Relaxed structures from a DFT study of S on Al's site at the intrinsic stacking fault on (111) in Al (Fm-3m)

They can include metastable forms, forms that only their symmetry keeps from distorting, and reference structures, such as a clean host or a free molecule. Many lattices were held, and may come from another functional. Learned potentials proposed many of the starting structures, and made any amorphous part.

A periodic cell with the fault and a point defect at one site (131 Al and 1 S atoms), relaxed in r2SCAN:
132
Lattice="8.4618 -4.8854 0 0 9.7708 0 0 0 25.3872" pbc="T T T"
Al 1.412 -0.809 2.258
Al 4.227 -0.818 2.283
Al 7.05 -0.813 2.277
Al -0.001 1.636 2.268
Al 2.819 1.625 2.288
Al 5.639 1.633 2.279
Al 8.46 1.629 2.271
Al 1.408 4.074 2.28
Al 4.23 4.069 2.283
Al 7.047 4.077 2.257
Al 2.817 6.519 2.282
Al 5.638 6.511 2.286
Al 8.457 3.268 4.528
Al 7.038 -4.053 4.566
Al 5.632 -1.628 4.579
Al 8.46 -1.623 4.592
Al 1.421 0.831 4.575
Al 4.25 0.819 4.584
Al 7.056 0.819 4.586
Al 2.825 3.26 4.582
Al 5.648 3.262 4.59
Al 1.4 5.71 4.592
Al 4.206 5.709 4.583
Al 2.801 8.151 4.598
Al 7.067 -2.471 6.886
Al 5.623 -0.069 6.894
Al 2.844 0.007 6.876
Al 6.972 2.313 6.906
Al 1.397 2.407 6.888
Al 4.234 2.43 6.897
Al 2.829 4.832 6.893
Al 0.003 4.874 6.895
Al 5.615 4.896 6.865
Al 1.474 7.243 6.917
Al 4.228 7.309 6.896
S 8.376 4.247 6.968
Al 4.236 -0.847 9.195
Al 7.048 -0.831 9.195
Al 0.006 1.64 9.2
Al 2.811 1.593 9.179
Al 5.64 1.602 9.196
Al 4.242 4.041 9.188
Al 7.048 4.037 9.241
Al 1.422 4.054 9.195
Al 0.005 6.466 9.215
Al 2.834 6.486 9.194
Al 5.666 6.473 9.175
Al 1.429 8.924 9.23
Al 5.642 -1.654 11.501
Al 1.415 0.799 11.526
Al 4.228 0.791 11.503
Al 7.052 0.787 11.51
Al 0.003 3.232 11.502
Al 2.826 3.233 11.501
Al 5.64 3.229 11.513
Al 1.417 5.673 11.508
Al 4.242 5.676 11.5
Al 7.055 5.684 11.527
Al 0.005 8.12 11.52
Al 2.828 8.114 11.508
Al 4.236 -0.828 13.83
Al 7.052 -0.828 13.837
Al 0.001 1.621 13.849
Al 2.825 1.616 13.834
Al 5.641 1.611 13.834
Al 1.414 4.058 13.836
Al 4.229 4.059 13.829
Al 7.052 4.055 13.846
Al 0.002 6.493 13.836
Al 2.824 6.497 13.832
Al 5.639 6.502 13.834
Al 1.413 8.94 13.845
Al 5.642 -1.634 16.147
Al 1.414 0.807 16.15
Al 4.232 0.806 16.15
Al 7.05 0.802 16.146
Al 5.638 3.245 16.145
Al 2.822 3.251 16.147
Al 1.414 5.688 16.146
Al 4.231 5.692 16.149
Al 7.05 5.692 16.15
Al 2.825 8.131 16.145
Al 0.001 3.252 16.152
Al 0.001 8.129 16.15
Al 7.052 -2.445 18.447
Al 2.82 -0.004 18.447
Al 5.64 -0.006 18.448
Al 1.41 2.44 18.446
Al 4.231 2.436 18.446
Al 7.049 2.439 18.447
Al 0 4.879 18.448
Al 2.822 4.88 18.448
Al 5.642 4.882 18.447
Al 1.413 7.324 18.447
Al 4.231 7.321 18.446
Al 0 9.766 18.444
Al 8.461 -3.257 20.749
Al 2.822 1.624 20.75
Al 5.638 6.509 20.75
Al 4.232 -0.818 20.752
Al 7.051 -0.818 20.753
Al 5.637 1.625 20.751
Al 8.461 1.622 20.752
Al 1.409 4.067 20.753
Al 4.228 4.067 20.752
Al 7.049 4.067 20.752
Al 2.823 6.51 20.751
Al 1.411 8.953 20.752
Al 5.64 -1.631 23.053
Al 8.46 -1.63 23.058
Al 1.413 0.813 23.055
Al 4.231 0.811 23.053
Al 7.05 0.809 23.053
Al 2.819 3.254 23.054
Al 5.636 3.252 23.056
Al 1.41 5.694 23.053
Al 4.228 5.697 23.053
Al 7.048 5.698 23.055
Al -0.001 8.138 23.052
Al 2.823 8.137 23.056
Al 8.46 -4.882 25.349
Al 7.047 -2.439 25.363
Al 2.824 0.003 25.356
Al 5.639 -0.004 25.363
Al 8.46 -0.002 25.354
Al 1.411 2.447 25.364
Al 4.231 2.441 25.358
Al 7.049 2.44 25.353
Al 2.819 4.882 25.363
Al 5.634 4.889 25.355
Al 1.41 7.326 25.354
Al 4.226 7.326 25.357

A periodic cell with the fault and a point defect at one site (131 Al and 1 S atoms), relaxed in r2SCAN:
132
Lattice="8.4618 -4.8854 0 0 9.7708 0 0 0 25.3872" pbc="T T T"
Al 5.682 1.64 2.249
Al 4.326 -0.981 2.284
Al 7.055 -0.819 2.286
S 3.137 1.049 2.291
Al 0.006 1.632 2.284
Al 1.43 4.031 2.284
Al 7.06 4.048 2.284
Al 4.221 4.064 2.282
Al 5.682 6.438 2.284
Al 0.014 6.481 2.284
Al 2.818 6.507 2.282
Al 1.371 8.92 2.318
Al 5.637 -1.64 4.593
Al 8.456 -1.646 4.581
Al 1.382 0.798 4.62
Al 4.215 0.793 4.643
Al 7.026 0.796 4.58
Al 5.61 3.224 4.57
Al 8.434 3.232 4.59
Al 2.807 3.263 4.593
Al 1.397 5.69 4.59
Al 4.23 5.694 4.59
Al 7.04 5.677 4.598
Al 2.811 8.116 4.601
Al 7.045 -2.455 6.901
Al 2.809 -0.011 6.916
Al 5.635 -0.013 6.906
Al 8.448 -0.011 6.894
Al 1.398 2.437 6.91
Al 4.22 2.436 6.915
Al 7.035 2.429 6.894
Al 2.814 4.87 6.889
Al 5.636 4.87 6.894
Al 8.453 4.87 6.895
Al 1.401 7.313 6.897
Al 4.22 7.314 6.901
Al 8.448 -3.267 9.197
Al 4.222 -0.826 9.207
Al 7.044 -0.826 9.205
Al 2.81 1.62 9.211
Al 5.635 1.621 9.204
Al 8.453 1.616 9.198
Al 1.399 4.067 9.196
Al 4.222 4.067 9.201
Al 7.042 4.057 9.204
Al 2.813 6.506 9.201
Al 5.635 6.501 9.199
Al 1.397 8.944 9.205
Al 5.639 -1.635 11.513
Al 8.455 -1.635 11.509
Al 1.402 0.807 11.513
Al 4.228 0.808 11.515
Al 7.05 0.807 11.513
Al 8.454 3.249 11.515
Al 2.816 3.255 11.51
Al 5.64 3.252 11.512
Al 1.406 5.696 11.513
Al 4.226 5.697 11.514
Al 7.044 5.692 11.513
Al 2.815 8.133 11.513
Al 4.232 -0.815 13.838
Al 7.053 -0.817 13.835
Al 0.001 1.631 13.836
Al 2.82 1.628 13.834
Al 5.642 1.63 13.838
Al 1.41 4.07 13.835
Al 4.231 4.072 13.836
Al 7.053 4.069 13.836
Al 0.001 6.512 13.837
Al 2.822 6.51 13.838
Al 5.642 6.511 13.837
Al 1.409 8.955 13.837
Al 7.056 -4.071 16.147
Al 2.827 -1.632 16.147
Al 5.65 -1.629 16.146
Al 1.415 0.813 16.145
Al 4.236 0.814 16.147
Al 7.06 0.814 16.147
Al 0.004 3.257 16.145
Al 2.827 3.26 16.143
Al 5.649 3.257 16.146
Al 1.416 5.7 16.147
Al 4.236 5.7 16.146
Al 0.003 8.141 16.146
Al 4.238 -2.444 18.444
Al 7.059 -2.443 18.444
Al 0.005 -0.002 18.446
Al 2.827 -0.002 18.442
Al 5.652 -0.002 18.446
Al 1.413 2.445 18.446
Al 4.241 2.445 18.444
Al 7.061 2.443 18.443
Al 0.008 4.886 18.445
Al 2.83 4.887 18.448
Al 5.65 4.886 18.445
Al 1.417 7.325 18.444
Al 1.418 -0.815 20.748
Al 4.242 -0.815 20.745
Al 2.831 1.632 20.742
Al 5.656 1.633 20.747
Al 7.066 4.07 20.748
Al 2.832 6.513 20.746
Al 5.653 -3.259 20.755
Al 7.061 -0.814 20.751
Al 0.007 1.633 20.75
Al 1.417 4.075 20.756
Al 4.245 4.076 20.755
Al 0.012 6.513 20.756
Al 2.832 -1.632 23.049
Al 1.418 0.82 23.04
Al 4.244 0.818 23.039
Al 2.829 3.262 23.045
Al 7.066 -4.077 23.061
Al 5.657 -1.627 23.053
Al 7.065 0.812 23.058
Al 0.014 3.254 23.067
Al 5.657 3.256 23.06
Al 1.423 5.703 23.06
Al 4.243 5.696 23.054
Al 0.018 8.148 23.061
Al 2.842 0.002 25.311
Al 4.256 2.457 25.334
Al 4.24 -2.446 25.359
Al 7.052 -2.446 25.362
Al 0.039 0.008 25.383
Al 5.663 -0.007 25.354
Al 1.408 2.455 25.362
Al 7.084 2.452 25.361
Al 0.01 4.89 25.362
Al 2.835 4.881 25.372
Al 5.663 4.883 25.354
Al 1.433 7.338 25.372

A periodic cell with the fault and a point defect at one site (131 Al and 1 S atoms), relaxed in r2SCAN:
132
Lattice="8.4618 -4.8854 0 0 9.7708 0 0 0 25.3872" pbc="T T T"
Al 7.012 2.415 0.008
Al 8.453 -3.244 2.281
Al 4.212 -0.823 2.276
Al 7.041 -0.813 2.282
Al 2.792 1.604 2.262
Al 5.617 1.614 2.284
Al 8.456 1.614 2.292
Al 1.412 4.075 2.282
Al 4.222 4.058 2.292
Al 7.029 4.064 2.313
Al 2.821 6.511 2.286
Al 5.641 6.503 2.271
Al 1.398 8.945 2.33
Al 5.632 -1.632 4.582
Al 8.458 -1.637 4.575
Al 1.403 0.816 4.602
Al 4.217 0.808 4.582
Al 7.047 0.808 4.585
Al 2.818 3.248 4.582
Al 5.635 3.249 4.583
Al 8.454 3.254 4.604
Al 1.402 5.694 4.589
Al 4.229 5.694 4.589
Al 7.044 5.702 4.599
Al 2.817 8.137 4.592
Al 7.046 -2.442 6.893
Al 2.818 -0.003 6.897
Al 5.637 -0.007 6.892
Al 8.458 -0.003 6.896
Al 1.405 2.443 6.897
Al 4.225 2.434 6.9
Al 7.043 2.437 6.9
Al 2.818 4.878 6.893
Al 5.633 4.88 6.893
Al 8.456 4.883 6.906
Al 1.407 7.323 6.901
Al 4.228 7.322 6.901
Al 8.459 -3.256 9.195
Al 4.231 -0.819 9.195
Al 7.048 -0.818 9.195
Al 2.82 1.626 9.194
Al 5.637 1.624 9.197
Al 8.459 1.622 9.195
Al 1.408 4.068 9.197
Al 4.227 4.067 9.195
Al 7.046 4.067 9.196
Al 2.82 6.51 9.196
Al 5.638 6.51 9.193
Al 1.41 8.953 9.197
Al 5.642 -1.631 11.506
Al 1.412 0.812 11.508
Al 4.233 0.813 11.508
Al 7.051 0.81 11.506
Al 0.001 3.255 11.508
Al 2.821 3.256 11.506
Al 5.642 3.252 11.507
Al 1.411 5.695 11.507
Al 4.232 5.698 11.507
Al 7.05 5.698 11.509
Al 0.001 8.14 11.506
Al 2.822 8.138 11.507
Al 5.647 -3.255 13.827
Al 1.417 -0.812 13.83
Al 4.24 -0.812 13.829
Al 7.058 -0.812 13.829
Al 0.007 1.633 13.827
Al 2.829 1.629 13.828
Al 5.646 1.63 13.828
Al 1.416 4.073 13.829
Al 4.236 4.074 13.829
Al 7.057 4.073 13.828
Al 0.008 6.515 13.829
Al 2.829 6.515 13.828
Al 7.057 -4.063 16.141
Al 2.833 -1.623 16.141
Al 5.651 -1.622 16.141
Al 1.422 0.823 16.14
Al 4.242 0.821 16.139
Al 7.061 0.817 16.14
Al 0.01 3.263 16.143
Al 2.831 3.263 16.14
Al 5.649 3.262 16.141
Al 1.419 5.703 16.141
Al 4.24 5.706 16.139
Al 0.008 8.147 16.138
Al 4.241 -2.433 18.439
Al 7.06 -2.43 18.444
Al 0.012 0.012 18.431
Al 2.836 0.013 18.436
Al 5.655 0.008 18.444
Al 1.425 2.456 18.443
Al 4.248 2.451 18.436
Al 7.061 2.451 18.437
Al 0.013 4.893 18.434
Al 2.834 4.891 18.443
Al 5.65 4.898 18.438
Al 1.424 7.337 18.434
Al 1.425 -0.8 20.733
Al 0.011 1.645 20.738
Al 1.423 4.08 20.748
Al 7.061 4.087 20.733
Al 0.013 6.52 20.74
Al 2.837 6.526 20.746
Al 5.657 -3.25 20.759
Al 4.246 -0.805 20.751
Al 7.066 -0.8 20.754
Al 2.838 1.637 20.753
Al 5.66 1.646 20.754
Al 4.247 4.078 20.753
Al 7.047 -4.045 23.05
Al 2.841 -1.621 23.045
Al 1.439 0.841 23.027
Al 2.843 3.268 23.045
Al 0.022 8.154 22.997
Al 5.652 -1.61 23.053
Al 4.266 0.836 23.052
Al 7.076 0.837 23.063
Al 0.015 3.264 23.064
Al 5.68 3.277 23.071
Al 1.419 5.71 23.052
Al 4.23 5.71 23.053
Al 2.859 0.022 25.33
S 0.273 9.196 25.333
Al 7.074 -2.47 25.361
Al 4.235 -2.435 25.365
Al 5.654 -0.023 25.362
Al 1.402 2.442 25.36
Al 4.242 2.432 25.363
Al 2.86 4.824 25.362
Al 0 4.893 25.359
Al 5.646 4.9 25.36
Al 1.506 7.184 25.366
